Relaxed surfaces of NbNi5Li2Sb2 (I4/mmm)

Miller indices refer to the conventional cell with roughly a = 3.8 Å, c = 20.1 Å. A slab's termination, or an adsorbate's site, needn't be the most stable one. Unless it was free, the lattice is the bulk crystal's, which may come from another functional.

A (001) slab (4 Li, 2 Nb, 10 Ni and 4 Sb atoms), relaxed in r2SCAN:
20
Lattice="3.915 0 0 0 3.915 0 0 0 31.6937" pbc="T T F"
Li 0 0 7.483
Sb 1.958 1.958 7.767
Ni 1.958 0 9.391
Ni 0 1.958 9.391
Nb 0 0 10.995
Ni 1.958 1.958 10.998
Ni 1.958 0 12.604
Ni 0 1.958 12.604
Sb 1.958 1.958 14.206
Li 0 0 14.604
Li 1.958 1.958 17.089
Sb 0 0 17.488
Ni 1.958 0 19.089
Ni 0 1.958 19.089
Ni 0 0 20.696
Nb 1.958 1.958 20.698
Ni 1.958 0 22.302
Ni 0 1.958 22.302
Sb 0 0 23.926
Li 1.958 1.958 24.211
